Relaxed structures: amorphous Al78Hf14Y8 oxide

A learned potential made each cell by melting and quenching, and DFT then relaxed it at 0 K.

A cell of the glass, with its volume free (Al31Hf6O63Y3), relaxed in r2SCAN+rVV10:
103
Lattice="10.484 0 0 0 10.484 0 0 0 10.484" pbc="T T T"
O 5.612 8.538 0.049
O 0.793 10.001 0.129
O 5.985 5.334 0.218
O 8.732 5.229 0.348
Al 3.813 8.725 0.279
O 7.754 2.734 0.418
Al 3.341 2.003 0.623
Hf 4.101 5.041 0.814
O 8.49 9.601 0.83
Al 8.325 0.926 0.919
O 6.476 0.674 0.972
O 10.406 3.032 1.047
Al 7.052 8.634 1.131
O 2.041 6.044 1.244
O 2.76 3.544 1.348
Al 1.196 4.365 1.277
Hf 7.199 5.232 1.762
O 2.745 8.629 1.771
Al 1.329 9.703 1.816
O 7.563 7.176 1.98
O 4.168 1.466 2.126
O 4.353 6.559 2.189
O 5.23 4.17 2.41
O 9.105 1.292 2.473
Al 5.579 0.373 2.561
Al 9.743 3.046 2.676
Al 2.639 7.003 2.706
O 6.401 9.256 2.697
O 10.424 9.341 2.812
O 1.557 0.678 2.907
O 8.243 3.938 2.966
O 0.631 4.286 2.992
Al 4.78 2.724 3.391
Al 10.291 0.558 3.584
O 6.21 1.696 3.601
Al 4.814 5.468 3.639
Al 7.024 7.816 3.654
O 6.389 6.159 3.936
O 1.414 7.492 3.942
O 4.37 10.246 3.976
Al 2.876 0.729 4.103
O 3.213 5.883 4.254
Al 10.391 8.371 4.319
O 10.159 2.401 4.386
O 8.614 8.12 4.395
O 3.367 2.384 4.465
Al 0.644 3.903 4.697
Y 7.616 2.827 4.846
O 5.219 3.973 4.855
O 10.007 10.194 5.166
O 6.263 8.363 5.262
Al 5.451 9.884 5.27
O 0.001 5.374 5.388
O 2.125 10.402 5.54
Al 3.668 3.649 5.8
Hf 1.81 6.401 5.773
O 6.883 0.336 5.87
O 1.951 4.124 5.871
O 8.089 4.837 5.91
O 0.044 7.723 6.075
Hf 8.234 9.173 6.197
Y 6.222 6.08 6.295
Al 9.322 6.277 6.357
Al 0.636 0.109 6.623
O 3.152 7.783 6.611
Al 3.03 9.498 6.803
O 4.624 10.224 6.84
O 8.23 2.329 6.905
O 4.205 5.191 6.873
O 7.99 7.367 6.918
O 0.487 1.732 7.295
O 3.706 2.709 7.312
Al 6.119 0.458 7.541
Al 8.338 4.058 7.55
O 9.577 10.062 7.628
O 1.807 6.049 7.897
O 6.681 4.466 8
O 9.341 5.561 8.012
O 1.806 9.965 7.981
Al 9.361 1.571 8.07
Al 3.632 6.584 8.068
O 5.343 7.14 8.089
O 7.008 9.563 8.134
Y 1.472 3.604 8.236
Hf 4.92 3.744 8.453
O 6.037 1.782 8.634
O 9.518 3.252 8.737
Al 6.441 8.103 8.961
O 3.567 5.017 9.327
Al 1.999 0.287 9.522
Al 9.19 6.355 9.562
O 3.064 7.56 9.635
Hf 9.534 9.303 9.642
O 9.058 0.866 9.706
O 2.13 2.011 9.745
O 8.023 7.705 9.677
Al 1.574 6.466 9.764
O 0.079 7.476 9.774
O 0.799 4.839 10.017
Al 6.246 2.01 10.363
O 4.759 2.937 10.422
Al 9.242 3.595 10.4
O 3.493 10.459 10.414

A cell of the glass, with its volume free (Al31Hf5O61Y3), relaxed in r2SCAN+rVV10:
100
Lattice="10.2944 0 0 0 10.2944 0 0 0 10.2944" pbc="T T T"
O 8.467 2.362 0.144
Al 5.96 0.375 0.208
O 4.458 9.68 0.359
Al 4.136 5.426 0.582
Al 6.929 6.088 0.791
O 9.562 5.083 0.946
O 2.107 8.929 0.858
Al 1.476 7.29 1.001
O 5.491 7.112 1.227
Al 8.739 9.187 1.309
O 2.978 1.197 1.445
O 0.08 1.287 1.421
O 5.567 1.621 1.38
O 7.195 10.056 1.362
O 2.623 6.085 1.54
O 8.224 7.532 1.479
Hf 9.488 3.183 1.71
O 1.287 3.422 1.844
O 3.941 4.088 2.034
Al 3.241 9.757 1.963
Al 9.172 6.195 2.299
Al 4.298 2.385 2.369
Al 1.545 1.684 2.484
Al 2.316 4.664 2.537
O 7.331 5.558 2.491
O 0.404 7.139 2.455
Al 6.654 1.116 2.718
O 8.18 2 2.92
O 9.521 9.52 2.875
O 4.492 9.116 2.97
Y 6.587 8.036 3.087
O 9.368 4.54 3.337
O 1.894 10.122 3.306
Al 9.327 0.84 3.608
O 5.561 2.226 3.678
O 0.264 2.136 3.843
O 2.943 2.098 3.807
O 6.917 10.105 3.921
Hf 0.571 8.401 4.104
Al 7.87 5.232 4.222
O 2.502 7.548 4.214
O 1.584 4.642 4.324
O 8.375 6.992 4.398
Al 4.05 8.35 4.462
Al 10.248 3.781 4.735
O 5.393 7.315 4.826
Al 2.537 0.477 4.887
O 6.421 4.617 5.008
Al 6.061 2.91 5.192
O 3.767 5.271 5.232
O 9.173 0.203 5.261
Al 2.166 6.229 5.403
O 0.429 6.919 5.482
Al 7.435 0.14 5.559
Hf 2.936 3.395 5.572
O 3.798 9.686 5.586
O 8.948 4.774 5.661
O 1.358 9.514 5.716
Al 5.414 5.858 5.85
O 6.963 1.731 6.074
O 4.664 2.824 6.231
O 2.322 1.543 6.315
Al 9.057 6.65 6.298
O 0.157 3.019 6.383
O 6.571 9.474 6.689
Y 0.218 0.813 6.901
O 2.752 7.05 6.949
O 7.166 6.556 6.954
Al 2.533 8.819 7.002
O 2.366 4.437 7.243
Y 4.962 0.822 7.265
Al 9.407 4.112 7.363
O 9.008 8.292 7.506
O 5.071 5.453 7.573
O 9.748 5.817 7.728
Al 7.207 8.222 7.709
O 7.682 3.814 8.029
Al 3.417 5.8 8.176
O 3.721 9.481 8.155
O 8.944 1.181 8.306
O 1.261 9.286 8.267
Al 6.66 5.29 8.48
Al 7.656 2.241 8.833
Hf 2.007 3.213 8.824
O 3.497 1.767 8.866
Al 10.139 8.417 8.863
O 6.263 1.219 9.013
O 0.076 3.903 9.031
O 1.046 1.377 9.236
O 6.402 8.486 9.227
Al 9.678 5.581 9.517
Hf 2.644 0.094 9.576
O 3.085 4.59 9.641
O 7.912 6.067 9.566
O 3.777 6.895 9.567
O 0.426 7.057 9.866
Al 9.744 1.086 9.974
Al 4.964 8.05 10.071
O 9.541 9.568 10.107
O 5.79 4.998 10.157

A cell of the glass, with its volume free (Al31Hf6O63Y3), relaxed in r2SCAN+rVV10:
103
Lattice="10.4618 0 0 0 10.4618 0 0 0 10.4618" pbc="T T T"
O 5.948 5.644 0.119
Al 9.313 7.111 0.12
O 3.022 0.34 0.256
O 4.286 8.205 0.269
Al 2.881 7.298 0.578
O 3.853 3.431 0.716
Al 8.411 9.668 0.72
Al 4.575 9.899 0.687
O 9.853 8.691 0.937
O 7.296 8.388 1.049
O 5.15 1.039 1.281
Al 3.477 1.757 1.415
O 9.774 3.447 1.358
O 6.559 3.556 1.374
Al 2.261 4.221 1.43
Al 6.751 1.789 1.516
O 3.212 5.824 1.527
O 8.668 6.273 1.597
O 1.807 2.49 1.748
O 8.391 0.611 1.819
O 1.764 7.909 1.759
Hf 0.041 1.637 1.994
Hf 5.162 4.95 1.972
Al 9.679 4.957 2.221
O 0.979 5.096 2.368
Al 0.346 8.838 2.426
Al 7.434 7.389 2.517
O 4.069 9.256 2.621
O 1.204 10.387 2.554
O 5.737 6.801 2.733
Al 1.712 6.564 2.903
O 3.534 1.352 3.246
O 6.668 1.496 3.311
Al 2.804 10.24 3.331
O 3.603 4.015 3.471
O 6.79 9.097 3.498
Al 7.799 0.101 3.622
O 5.987 4.18 3.638
Al 5.228 8.333 3.551
O 0.375 7.505 3.693
O 9.416 9.529 3.715
O 9.329 4.541 3.852
O 10.207 1.855 4.017
O 8.091 6.92 4.104
Hf 5.073 2.383 4.243
O 2.728 6.469 4.306
Al 9.385 7.94 4.592
Al 10.251 3.429 4.816
Y 7.466 4.9 4.984
O 2.456 9.545 4.987
O 4.693 7.92 5.214
Hf 3.2 4.698 5.319
O 7.888 0.491 5.408
Al 2.897 7.844 5.358
O 4.859 0.404 5.549
O 1.326 3.845 5.591
O 6.472 2.84 5.699
Y 10.277 0.136 5.832
O 4.018 2.96 6.016
O 9.019 3.441 6.093
O 5.066 5.31 6.132
Al 3.225 0.264 6.251
O 1.756 1.275 6.317
O 9.539 8.429 6.263
Al 6.399 10.258 6.275
Al 5.739 7.125 6.543
Al 7.83 2.057 6.626
O 7.34 6.302 6.722
O 2.239 7.273 6.86
O 6.694 8.68 6.927
Al 5.48 3.693 6.998
Al 1.723 2.892 7.199
O 9.31 1.28 7.441
O 9.837 5.918 7.4
Al 8.625 7.341 7.372
O 6.622 1.017 7.546
O 7.278 3.704 7.747
Al 9.07 4.281 7.742
O 2.65 4.482 7.726
O 3.301 9.819 7.833
O 4.764 7.265 8.007
Al 3.232 8.035 8.14
O 0.274 3.595 8.178
Hf 1.152 5.779 8.444
O 2.612 2.071 8.624
O 0.811 10.153 8.588
O 4.992 3.641 8.72
Al 9.879 0.613 8.966
Al 2.343 0.377 9.062
O 8.373 7.467 9.128
Al 6.87 0.552 9.169
Al 3.304 3.576 9.309
O 2.324 7.207 9.387
O 8.438 10.23 9.535
O 8.789 4.24 9.554
Y 6.168 7.688 9.63
Hf 6.788 3.928 9.821
O 5.753 9.892 9.789
Al 10.379 3.485 10.049
O 1.713 4.206 10.137
O 0.137 6.088 10.107
O 7.108 1.93 10.179
O 10.401 1.664 10.275

A cell of the glass, with its volume free (Al30Hf5O61Y4), relaxed in r2SCAN+rVV10:
100
Lattice="10.4156 0 0 0 10.4156 0 0 0 10.4156" pbc="T T T"
O 7.456 7.272 0.025
Al 1.536 1.241 0.189
Hf 10.009 3.949 0.247
O 1.56 4.785 0.242
O 3.001 10.34 0.249
Al 4.707 0.47 0.342
O 4.596 4.978 0.528
O 6.071 9.742 0.536
O 2.103 7.423 0.59
O 0.652 10.101 0.819
O 4.76 2.252 0.903
O 9.849 6.134 0.897
Hf 3.187 3.696 1.071
Y 6.689 3.658 1.12
Y 5.487 7.04 1.093
Al 2.087 9.079 1.074
O 8.34 9.36 1.38
Al 1.237 6.168 1.548
O 1.491 2.324 1.634
O 8.956 3.68 1.924
Al 9.809 10.042 1.996
O 6.89 5.667 2.139
O 6.808 1.493 2.221
Al 6.788 10.06 2.271
O 4.513 0.191 2.432
O 2.573 5.3 2.469
Y 8.605 7.093 2.549
Al 5.102 1.873 2.685
O 6.254 8.382 2.874
O 2.224 8.997 2.87
O 9.545 0.989 2.951
O 0.434 6.848 2.989
O 3.435 2.808 3.057
O 5.63 3.753 3.113
Al 9.19 2.641 3.283
Al 1.704 2.342 3.406
O 9.923 9.023 3.548
Al 3.306 10.195 3.639
Al 6.312 5.251 3.872
O 4.793 6.415 3.938
O 0.293 3.153 4.097
Al 3.094 5.779 4.068
Al 1.055 8.139 4.067
O 7.394 10.306 4.18
O 2.205 0.949 4.388
O 7.788 6.124 4.419
Al 5.4 8.069 4.392
Al 4.531 3.364 4.521
O 5.189 1.72 4.556
Al 9.154 10.262 4.585
O 8.175 2.566 4.743
O 4.076 9.186 4.845
Al 6.859 1.405 4.966
O 2.09 6.875 4.995
O 3.098 4.301 5.06
O 10.123 0.95 5.487
O 5.716 4.348 5.496
O 1.389 9.206 5.715
Al 9.9 2.738 5.826
Al 8.643 6.03 5.913
O 6.253 8.068 5.904
Al 1.353 0.715 6.126
O 10.069 7.03 6.139
O 8.814 9.279 6.147
O 9.385 4.465 6.214
Al 3.118 9.074 6.38
O 1.235 2.501 6.534
O 6.711 0.687 6.615
Al 2.418 3.722 6.6
Al 1.287 6.495 6.551
Al 7.152 9.387 6.603
O 2.928 0.293 7.103
O 3.868 7.729 7.14
O 3.893 2.904 7.16
Al 5.279 4.022 7.173
O 7.469 5.967 7.304
O 1.929 5.143 7.4
O 9.098 2.383 7.489
Hf 10.268 8.756 7.491
Hf 5.661 7.205 7.827
O 6.512 3.064 7.949
O 1.416 7.609 7.949
O 0.384 0.187 7.962
Hf 8.287 4.173 7.966
O 4.796 5.382 8.075
Al 6.629 1.301 8.277
Al 3.539 1.52 8.255
O 6.836 8.865 8.272
Al 9.574 1.225 8.688
O 5.048 0.928 8.987
O 9.637 5.327 8.983
Y 2.928 6.35 9.109
O 7.994 0.55 9.204
O 9.307 8.388 9.201
O 2.657 2.267 9.608
O 4.722 7.525 9.589
Al 9.059 6.762 9.849
O 8.132 3.598 9.916
Al 7.577 9.182 9.944
O 0.001 2.047 9.982

A cell of the glass, with its volume free (Al31Hf6O63Y3), relaxed in r2SCAN+rVV10:
103
Lattice="10.4642 0 0 0 10.4642 0 0 0 10.4642" pbc="T T T"
O 7.028 0.406 0.03
Al 4.089 3.029 0.003
O 2.137 9.576 0.055
O 1.407 2.006 0.271
O 9.011 2.22 0.28
O 3.537 5.536 0.326
Al 5.346 5.533 0.285
O 6.222 7.088 0.259
O 5.642 3.778 0.404
Al 3.827 9.19 0.387
O 0.346 4.578 0.668
O 1.077 7.291 0.722
O 8.625 6.212 0.845
O 10.017 10.195 0.786
Al 1.278 0.4 0.876
Al 2.678 6.658 1.34
O 3.849 7.921 1.605
O 4.367 10.401 1.578
Al 6.376 0.323 1.735
O 3.508 2.91 1.702
Hf 10.314 6.104 1.923
Al 8.753 2.129 1.976
Y 1.386 3.345 2.157
Al 5.951 3.588 2.246
O 5.679 5.464 2.208
Hf 6.901 7.231 2.191
O 5.671 1.819 2.343
O 7.741 3.479 2.331
Al 9.325 9.685 2.326
O 6.27 9.133 2.356
O 8.071 0.51 2.53
O 1.92 0.744 2.513
Al 3.832 1.359 2.495
O 1.944 5.691 2.61
O 8.771 8.077 2.564
O 10.163 2.024 2.957
O 10.06 4.578 3.415
Hf 4.428 9.087 3.51
O 7.907 6.067 3.643
Al 8.301 4.402 3.665
O 0.282 7.246 3.85
O 10.29 9.856 3.81
O 5.503 7.369 3.934
O 2.619 8.21 3.861
Al 0.734 0.985 4.01
O 3.944 0.7 4.135
O 5.95 3.954 4.165
Al 5.338 5.625 4.335
Al 2.01 6.445 4.266
O 1.688 2.468 4.545
Al 9.041 7.161 4.47
O 3.608 5.587 4.695
Al 1.144 8.794 4.686
O 5.758 9.559 5.149
Y 8.187 0.015 5.169
O 8.377 3.632 5.219
O 1.29 5.073 5.32
O 7.879 8.227 5.284
Al 2.98 1.463 5.45
O 6.604 1.486 5.366
Hf 10.39 3.476 5.447
O 1.661 10.451 5.38
O 10.021 1.446 5.638
Al 6.68 3.181 5.641
Al 5.776 7.856 5.889
Al 2.909 4.675 6.007
O 6.034 6.021 5.992
O 1.446 7.545 6.043
O 9.5 6.446 6.074
Al 5.519 0.42 6.295
O 3.483 3.092 6.307
O 4.109 8.106 6.399
O 9.493 9.498 6.712
O 3.921 0.823 6.864
Al 0.585 5.973 6.924
O 6.297 3.63 7.239
Hf 0.526 0.305 7.27
O 0.025 4.208 7.313
Hf 8.562 7.826 7.254
Al 2.698 7.982 7.301
O 2.435 5.63 7.427
O 6.548 8.011 7.515
Al 6.392 5.303 7.622
O 6.541 0.276 7.701
O 1.653 1.864 7.819
Al 3.402 2.251 7.963
O 1.506 9.194 8.05
O 7.914 5.91 8.371
O 10.398 7.001 8.639
O 9.725 0.934 8.675
O 5.156 5.726 8.846
Al 3.36 5.575 8.965
O 3.197 3.723 9.08
O 2.854 7.374 9.059
Al 5.753 0.451 9.201
Y 0.189 3.054 9.342
Al 6.38 8.094 9.261
O 4.425 1.594 9.428
O 8.205 8.332 9.38
Al 1.314 8.146 9.566
O 5.087 9.285 9.616
Al 8.856 6.644 9.652
Al 8.797 0.603 10.092

A cell of the glass, with its volume free (Al31Hf5O61Y3), relaxed in r2SCAN+rVV10:
100
Lattice="10.5072 0 0 0 10.5072 0 0 0 10.5072" pbc="T T T"
Y 1.213 2.402 0.143
O 7.453 5.057 0.366
O 8.21 7.643 0.515
Al 0.121 10.014 0.459
O 3.403 1.499 0.723
Hf 8.163 1.26 0.81
Al 4.936 2.406 0.856
O 3.435 7.387 0.903
O 0.549 6.667 0.966
Al 5.62 10.129 1.001
Al 5.992 5.02 1.439
Hf 8.962 5.946 1.39
O 6.078 1.281 1.464
O 1.238 0.106 1.727
O 9.381 9.728 1.663
O 9.862 4.185 1.901
Al 7.997 8.624 1.889
O 4.08 9.679 1.982
Al 2.941 0.437 2.087
O 4.806 3.69 2.055
Al 1.941 7.144 2.091
O 6.301 8.91 2.08
O 1.851 3.107 2.196
Al 4.629 7.981 2.293
O 5.646 6.477 2.371
O 8.592 1.833 2.773
Al 0.811 4.302 2.928
O 7.442 4.848 2.852
O 8.628 7.299 2.998
Al 3.397 3.159 3.07
O 1.905 5.649 3.062
O 0.968 8.299 3.052
Al 0.042 9.806 3.128
Al 8.663 3.554 3.319
O 3.565 1.44 3.417
O 3.406 7.475 3.494
Al 6.474 6.092 3.975
O 8.874 9.781 4.045
O 10.23 4.086 4.301
Al 3.248 5.822 4.386
O 0.994 10.396 4.489
O 2.993 3.996 4.56
O 6.686 7.961 4.632
Al 8.502 8.063 4.617
O 6.136 0.382 4.762
Hf 8.054 0.982 4.905
O 7.812 3.023 4.86
O 4.957 5.751 4.86
Al 4.217 0.931 5.005
Y 2.127 8.557 5.011
O 3.989 9.681 5.102
Al 5.698 9.259 5.334
O 7.391 5.71 5.476
O 10.002 1.839 5.729
O 4.78 2.412 5.746
Al 0.872 0.816 5.941
O 2.548 6.503 5.879
O 2.504 1.478 6.041
Al 10.426 3.534 5.954
O 9.558 8.06 5.969
Al 3.105 3.198 6.174
Al 7.768 4.187 6.165
O 7.932 0.001 6.706
O 1.443 3.812 6.833
Y 5.681 6.417 6.874
O 9.299 4.306 7.031
O 5.668 8.626 6.983
Al 9.177 9.307 7.127
O 0.236 10.245 7.263
Al 5.429 2.554 7.394
O 6.964 3.355 7.501
O 4.177 3.922 7.497
O 2.363 8.633 7.462
Al 2.479 6.913 7.556
O 5.208 0.874 7.941
O 7.183 5.817 8.283
O 8.24 8.596 8.444
Al 1.493 9.785 8.403
Al 1.028 4.445 8.453
O 1.144 6.239 8.473
O 3.862 6.349 8.487
Hf 6.372 9.694 8.573
Hf 8.324 4.205 9.034
O 2.229 0.715 9.066
Al 4.009 4.341 9.221
Al 3.962 0.968 9.35
O 10.295 3.63 9.365
Al 7.717 7.142 9.38
O 4.776 2.694 9.618
O 2.334 3.99 9.557
O 9.313 6.105 9.62
O 5.971 7.796 9.558
O 0.617 8.846 9.719
Al 0.286 7.045 9.789
O 4.767 10.024 9.938
O 7.715 2.644 10.099
Al 4.509 6.93 10.058
O 10.008 1.013 10.384
O 7.248 10.203 10.439
O 4.906 5.245 10.473
